Relaxed structures: amorphous Ge32Sb21Te47

A learned potential made each cell by melting and quenching, and set its density. DFT then relaxed only the atoms.

A cell of the glass (Ge25Sb16Te37), relaxed in r2SCAN-D3:
78
Lattice="13.5323 0 0 0 13.5323 0 0 0 13.5323" pbc="T T T"
Ge 8.058 2.382 0.216
Ge 1.831 3.905 0.435
Ge 5.565 2.442 0.514
Te 2.412 0.483 0.613
Te 12.228 0.5 0.626
Te 9.194 11.466 0.657
Te 13.303 10.534 0.832
Te 5.493 11.503 1.145
Ge 2.288 11.314 1.633
Ge 4.801 0.446 1.834
Te 10.867 7.321 1.775
Te 4.215 4.278 1.879
Sb 0.289 7.663 1.885
Te 3.357 8.126 2.084
Te 7.554 8.166 2.103
Ge 10.324 13.042 2.416
Sb 11.273 3.606 2.551
Te 8.697 1.737 2.711
Te 0.567 4.736 2.76
Sb 7.411 5.508 3.205
Sb 5.328 9.654 3.306
Ge 0.967 1.356 3.381
Ge 9.499 9.591 3.782
Ge 11.981 11.346 3.939
Te 1.08 12.199 4.08
Sb 10.198 5.681 4.299
Te 8.016 11.889 4.346
Ge 4.466 0.715 4.412
Sb 12.957 8.598 4.465
Te 11.991 1.724 4.595
Te 2.511 2.329 5.494
Ge 12.908 5.976 5.533
Te 6.042 6.354 5.476
Sb 2.066 9.028 5.488
Te 6.515 1.734 5.745
Te 4.129 12.045 5.795
Ge 13.496 3.453 6.031
Te 9.049 8.43 6.193
Te 2.112 6.217 6.296
Sb 6.494 10.363 6.35
Ge 9.195 13.304 6.403
Te 9.431 3.796 6.548
Te 11.701 12.075 6.47
Ge 6.814 4.532 7.264
Te 1.061 10.289 7.839
Te 12.072 6.957 7.975
Ge 10.178 10.059 8.056
Sb 5.396 0.629 8.166
Te 4.711 8.259 8.177
Ge 2.837 1.645 8.312
Te 8.002 11.736 8.388
Te 12.907 2.716 8.505
Te 3.597 4.204 8.761
Ge 1.128 6.513 8.801
Sb 10.807 4.545 8.959
Ge 2.404 8.663 9.355
Te 7.85 6.028 9.485
Ge 8.928 8.504 9.909
Sb 6.777 2.452 10.013
Ge 1.324 4.434 10.237
Ge 5.723 7.31 10.477
Te 0.423 12.918 10.628
Te 4.372 11.981 10.729
Te 10.149 0.641 10.765
Ge 2.786 0.487 11.194
Te 11.055 8.134 11.496
Sb 4.524 3.18 11.615
Sb 0.405 10.297 11.557
Te 7.066 9.205 11.664
Sb 7.561 0.364 11.819
Sb 3.208 9.621 11.783
Te 12.24 4.257 12.303
Te 2.052 6.298 12.469
Ge 11.197 12.04 12.508
Sb 4.87 5.907 12.725
Ge 10.619 2.216 12.909
Ge 10.478 6.089 12.993
Te 8.092 5.103 13.254

A cell of the glass (Ge25Sb16Te36), relaxed in r2SCAN-D3:
77
Lattice="13.4661 0 0 0 13.4661 0 0 0 13.4661" pbc="T T T"
Ge 3.892 1.702 0.05
Ge 6.946 4.021 0.242
Sb 6.556 10.112 0.269
Te 6.609 1.257 0.498
Te 13.094 10.874 0.51
Ge 2.362 11.032 0.616
Te 10.187 0.479 0.683
Te 0.431 2.138 0.676
Sb 11.22 3.031 1.229
Te 0.072 5.921 1.156
Ge 9.522 6.849 1.632
Te 3.904 3.912 1.701
Te 7.009 7.724 1.759
Te 3.461 8.058 1.815
Te 2.952 13.449 1.902
Ge 11.63 12.267 2.165
Te 8.425 4.496 2.554
Sb 9.674 10.471 2.58
Ge 1.115 3.846 2.716
Sb 0.353 8.158 2.95
Ge 6.307 0.887 3.149
Sb 5.048 12.001 3.391
Sb 10.851 8.15 3.837
Ge 4.806 2.755 3.893
Te 8.77 0.849 4.033
Sb 13.281 13.361 3.981
Te 11.878 3.097 4.054
Ge 3.878 6.712 4.054
Te 1.382 11.033 4.437
Sb 5.968 5.012 4.894
Sb 7.691 8.197 4.918
Sb 8.136 11.199 4.88
Ge 10.139 4.988 5.099
Te 1.401 6.537 5.065
Te 2.772 1.74 5.29
Te 4.935 8.75 5.336
Ge 3.375 12.59 5.473
Ge 12.167 12.733 6.319
Ge 10.098 11.443 6.748
Te 8.311 3.727 6.802
Ge 10.902 9.076 6.768
Sb 8.716 0.933 7.007
Te 4.045 4.628 7.026
Te 11.779 1.756 7.176
Te 11.81 5.936 7.198
Ge 8.49 8.516 7.441
Te 5.959 0.355 7.695
Sb 13.366 9.093 8.006
Ge 0.271 11.767 8.009
Sb 0.4 4.054 8.133
Sb 2.988 12.219 8.242
Te 3.372 9.363 8.406
Ge 4.702 2.509 8.535
Te 7.022 10.444 8.673
Te 7.787 6.425 8.917
Ge 10.099 4.904 9.105
Ge 4.546 6.163 9.243
Te 2.334 1.758 9.328
Sb 9.56 11.443 9.492
Ge 11.603 1.191 9.745
Te 1.815 5.917 9.819
Te 9.054 0.82 10.221
Sb 11.857 9.428 10.376
Te 12.825 12.464 10.447
Te 12.714 3.355 10.715
Te 5.343 3.877 10.742
Ge 8.2 8.367 10.884
Te 11.543 6.634 10.983
Ge 3.5 9.645 10.971
Ge 2.585 3.572 11.429
Te 3.375 12.124 11.643
Te 5.581 8.165 11.876
Te 9.115 3.978 12.083
Te 1.447 8.578 12.164
Ge 9.328 6.599 12.506
Te 9.075 10.616 12.677
Ge 2.518 6.366 13.384

A cell of the glass (Ge26Sb18Te39), relaxed in r2SCAN-D3:
83
Lattice="13.8185 0 0 0 13.8185 0 0 0 13.8185" pbc="T T T"
Ge 7.348 2.666 0.265
Sb 3.074 6.096 0.41
Te 6.081 6.465 0.633
Te 6.28 10.089 0.799
Te 9.743 1.516 0.891
Ge 9.102 12.816 1.018
Ge 6.668 12.655 1.201
Ge 9.628 7.598 1.351
Te 12.921 3.877 1.573
Te 12.21 7.742 1.77
Ge 0.776 1.789 2.184
Te 12.844 13.434 2.189
Te 2.864 8.61 2.287
Ge 8.33 9.469 2.333
Te 9.154 5.309 2.421
Sb 0.61 10.378 2.457
Te 10.315 11.183 2.619
Ge 6.5 2.866 2.665
Sb 2.936 4.477 2.833
Sb 5.65 5.321 3.265
Te 4.514 1.418 3.532
Te 2.376 12.34 3.456
Ge 5.818 12.987 3.498
Sb 1.553 6.638 4.122
Ge 4.52 10.916 4.353
Ge 8.065 2.332 4.54
Te 7.295 8.517 4.623
Te 10.56 3.218 4.657
Te 8.122 13.533 4.83
Ge 8.869 6.253 4.96
Ge 11.475 0.631 5.084
Te 10.94 7.967 5.31
Te 0.327 1.426 5.579
Te 13.482 4.967 5.723
Ge 9.173 9.965 6.127
Te 12.053 11.5 6.073
Te 4.834 4.242 6.503
Sb 0.932 12.576 6.461
Sb 3.136 7.317 6.558
Ge 7.216 3.11 6.744
Te 0.831 8.968 6.679
Te 4.259 12.118 6.866
Ge 4.058 1.475 6.967
Ge 12.666 7.01 7.263
Ge 7.128 12.451 7.285
Te 10.286 1.306 7.512
Sb 8.906 4.986 7.694
Sb 0.654 3.135 7.971
Te 6.801 6.967 8.098
Te 6.445 1.14 8.362
Sb 8.873 8.857 8.66
Ge 11.965 11.928 8.678
Sb 2.188 5.755 8.811
Ge 11.84 3.228 8.919
Sb 9.534 12.863 8.975
Sb 4.228 10.087 9.057
Ge 0.974 9.883 9.32
Te 0.252 13.335 9.255
Te 2.788 1.619 9.428
Te 12.109 9.531 9.683
Sb 4.549 4.355 9.783
Te 6.962 10.475 9.933
Te 11.872 5.844 10.129
Ge 1.427 7.69 10.5
Te 8.16 4.041 10.632
Te 3.89 12.179 10.883
Sb 6.378 6.368 10.98
Te 11.803 2.078 11.37
Sb 9.278 0.585 11.48
Te 3.715 8.23 11.719
Ge 1.409 3.065 11.933
Ge 13.565 6.715 12.064
Sb 10.366 4.719 12.318
Te 9.427 7.666 12.533
Te 9.921 11.907 12.508
Te 3.948 3.811 12.562
Sb 12.17 8.848 12.955
Ge 3.622 10.632 13.062
Te 6.01 0.498 13.176
Ge 13.229 13.307 13.298
Te 0.806 10.816 13.438
Te 1.74 0.93 13.513
Ge 0.589 4.892 13.538

A cell of the glass (Ge25Sb16Te37), relaxed in r2SCAN-D3:
78
Lattice="13.5323 0 0 0 13.5323 0 0 0 13.5323" pbc="T T T"
Te 4.653 7.758 0.138
Ge 5.57 1.338 0.322
Te 6.697 3.969 0.307
Te 12.624 2.592 0.641
Sb 10.266 4.246 0.655
Ge 7.778 11.265 0.763
Te 1.912 12.369 0.799
Te 11.983 8.782 1.211
Ge 2.838 4.951 1.252
Ge 5.455 10.77 1.539
Te 2.97 2.383 1.733
Sb 12.319 11.989 1.789
Sb 12.144 5.972 2.038
Ge 12.178 1.072 2.781
Te 8.433 1.487 2.754
Te 2.696 9.314 2.792
Te 9.458 11.654 2.797
Ge 9.274 8.869 2.966
Sb 6.439 3.57 3.221
Sb 5.492 12.948 3.163
Te 3.983 5.829 3.465
Te 6.489 9.169 3.565
Sb 2.634 12.11 3.602
Sb 10.525 2.994 3.795
Ge 13.506 8.57 3.821
Te 8.358 5.54 3.917
Sb 1.01 1.368 4.068
Te 13.194 11.227 4.391
Te 0.408 4.031 4.709
Te 10.888 8.146 5.077
Ge 3.703 8.375 5.112
Te 3.98 1.935 5.413
Sb 6.48 11.415 5.362
Ge 2.96 4.553 5.868
Ge 6.675 2.357 6.163
Te 1.318 7.484 6.23
Te 10.468 12.131 6.458
Te 10.129 2.378 6.579
Ge 7.995 5.829 6.551
Te 3.652 10.845 6.746
Te 0.362 0.346 6.785
Te 7.574 8.436 6.872
Ge 11.12 9.676 7.265
Ge 13.137 3.104 7.437
Te 5.869 4.63 7.42
Sb 2.862 1.176 7.94
Te 6.478 0.362 7.993
Ge 9.678 4.614 7.959
Te 12.014 5.772 7.953
Ge 1.762 9.324 8.022
Te 2.091 3.795 8.649
Ge 5.173 8.234 8.614
Sb 9.13 13.224 8.707
Ge 13.053 10.099 8.829
Sb 9.483 8.446 8.988
Ge 12.792 12.505 9.606
Ge 8.554 3.705 10.122
Te 2.601 7.908 10.088
Te 12.676 2.196 10.195
Te 5.661 10.46 10.246
Te 6.641 6.566 10.278
Ge 10.102 1.721 10.399
Ge 12.833 5.034 10.507
Sb 8.822 10.883 10.47
Te 1.768 12.265 10.559
Te 12.457 8.26 10.672
Te 10.243 5.298 11.53
Te 4.262 1.473 11.576
Ge 2.979 10.133 11.723
Te 11.32 11.774 11.831
Ge 6.397 8.519 11.917
Te 7.602 13.191 12.481
Sb 4.421 5.146 12.612
Ge 10.156 0.596 12.671
Ge 1.927 1.273 12.923
Sb 0.681 8.547 12.974
Te 8.691 9.056 13.077
Sb 0.531 5.605 13.515

A cell of the glass (Ge25Sb16Te36), relaxed in r2SCAN-D3:
77
Lattice="13.4661 0 0 0 13.4661 0 0 0 13.4661" pbc="T T T"
Te 6.43 5.934 0.328
Te 2.696 4.356 0.564
Sb 13.175 0.014 0.791
Sb 6.59 10.623 1.093
Ge 2.282 10.048 1.259
Te 10.91 10.405 1.289
Sb 12.402 2.969 1.551
Sb 7.771 7.98 1.765
Te 4.175 0.449 1.909
Te 8.85 0.149 2.052
Ge 5.953 3.837 2.089
Te 3.599 7.966 2.323
Ge 4.227 11.265 2.29
Te 12.169 5.805 2.399
Sb 1.903 5.55 2.936
Ge 0.5 12.729 3.213
Ge 10.537 1.835 3.328
Te 8.376 4.582 3.312
Te 0.742 10.117 3.491
Ge 2.346 0.73 3.811
Te 0.871 2.851 3.983
Ge 6.901 0.897 4.098
Te 4.472 4.659 4.269
Ge 11.957 0.002 4.383
Ge 4.326 11.364 4.777
Ge 6.785 5.588 5.096
Te 10.609 11.317 5.06
Sb 7.061 8.278 5.277
Te 6.863 11.835 5.279
Sb 11.532 8.006 5.4
Sb 2.836 9.225 5.43
Te 11.801 5.1 5.582
Te 8.864 1.976 5.751
Ge 3.342 13.323 5.879
Sb 5.077 1.783 6.468
Te 12.487 1.074 6.743
Sb 9.234 7.444 7.016
Te 7.165 4.375 7.439
Te 1.188 10.527 7.423
Ge 1.512 0.418 7.519
Te 5.278 8.511 7.512
Te 1.388 6.697 7.603
Ge 10.918 12.195 7.581
Ge 12.958 8.558 7.651
Ge 8.998 0.405 7.943
Te 2.699 2.753 7.85
Sb 13.085 4.508 8.026
Te 9.503 9.849 8.399
Ge 6.529 0.683 8.467
Ge 6.023 6.288 8.937
Te 4.968 12.292 9.301
Te 10.084 2.318 9.379
Te 11.222 5.932 9.679
Ge 2.768 7.94 9.677
Ge 11.786 8.717 9.929
Ge 0.755 13.202 9.906
Te 6.23 2.745 10.089
Sb 6.964 9.815 10.085
Te 3.9 5.589 10.387
Te 11.961 11.853 10.464
Te 7.891 7.057 10.58
Te 0.203 2.118 11.035
Ge 13.335 5.57 11.497
Te 8.38 12.03 11.531
Ge 11.055 1.154 11.574
Te 2.376 11.943 11.601
Te 0.896 8.062 11.664
Ge 5.543 12.432 11.981
Te 5.101 9.504 12.418
Te 5.875 1.873 12.695
Sb 2.148 0.993 13.029
Ge 8.453 1.032 12.971
Sb 9.605 8.639 13.047
Sb 13.205 10.859 13.035
Te 9.997 3.529 13.205
Sb 11.256 6.121 13.186
Ge 3.865 6.805 13.154

A cell of the glass (Ge26Sb18Te38), relaxed in r2SCAN-D3:
82
Lattice="13.755 0 0 0 13.755 0 0 0 13.755" pbc="T T T"
Ge 0.299 2.647 0.041
Sb 6.294 4.87 0.093
Te 8.947 6.021 0.186
Te 12.636 12.529 0.533
Ge 7.766 1.133 0.576
Te 10.395 2.138 0.898
Te 6.801 9.609 0.941
Sb 1.79 13.715 1.13
Te 4.832 13.729 1.129
Ge 4.372 8.986 1.681
Sb 13.377 9.414 1.837
Sb 1.727 5.917 1.856
Te 4.423 6.502 2.486
Ge 1.447 11.399 2.511
Sb 9.518 4.238 2.633
Te 10.517 8.759 2.581
Ge 11.686 0.259 2.706
Te 9.234 12.711 2.822
Sb 7.551 7.992 3.113
Ge 6.152 11.835 3.155
Ge 4.915 1.491 3.279
Sb 6.738 3.465 3.304
Te 2.541 2.516 3.646
Te 12.483 4.264 3.588
Te 0.773 7.75 3.828
Te 3.661 10.482 3.769
Ge 9.975 10.688 4.367
Te 0.191 12.616 4.446
Ge 11.898 6.751 4.755
Ge 8.164 1.264 4.86
Ge 11.527 2.143 5.09
Te 7.446 9.988 5.089
Te 5.757 13.65 5.245
Ge 1.989 0.615 5.49
Ge 0.729 4.321 5.742
Te 9.17 5.795 5.694
Ge 6.719 4.473 5.895
Te 3.479 5.846 6.07
Ge 11.59 11.06 6.371
Ge 10.244 3.639 6.713
Te 9.692 12.986 6.715
Te 13.702 1.908 6.838
Sb 4.203 8.423 6.94
Te 13.154 6.105 7.344
Te 7.959 2.546 7.439
Te 4.432 2.261 7.55
Te 10.517 8.933 7.638
Te 3.397 11.975 7.675
Te 6.736 7.745 7.958
Ge 3.943 4.696 8.384
Ge 2.646 0.639 8.825
Sb 11.778 4.149 8.82
Sb 7.114 11.398 8.768
Te 13.619 11.785 8.766
Sb 10.32 0.601 9.114
Te 2.6 8.163 9.186
Sb 6.285 5.454 9.524
Ge 9.356 10.163 9.575
Ge 3.344 10.575 9.871
Te 1.872 4.52 9.965
Te 10.056 6.101 10.187
Sb 7.732 0.021 10.269
Sb 11.283 11.969 10.33
Te 4.162 0.199 11.132
Te 5.68 10.448 11.052
Ge 4.457 2.898 11.21
Sb 1.065 11.023 11.237
Sb 12.857 6.994 11.287
Te 0.065 1.419 11.395
Sb 5.306 6.769 11.85
Sb 8.86 8.741 11.772
Ge 2.83 5.721 12.135
Te 7.152 2.741 12.167
Ge 10.136 4.22 12.226
Ge 1.805 13.381 12.246
Ge 11.288 0.12 12.374
Te 11.53 9.149 12.499
Te 8.462 12.681 12.812
Ge 1.233 7.328 13.299
Te 2.881 9.423 13.332
Te 12.599 5.059 13.381
Te 3.102 3.454 13.561
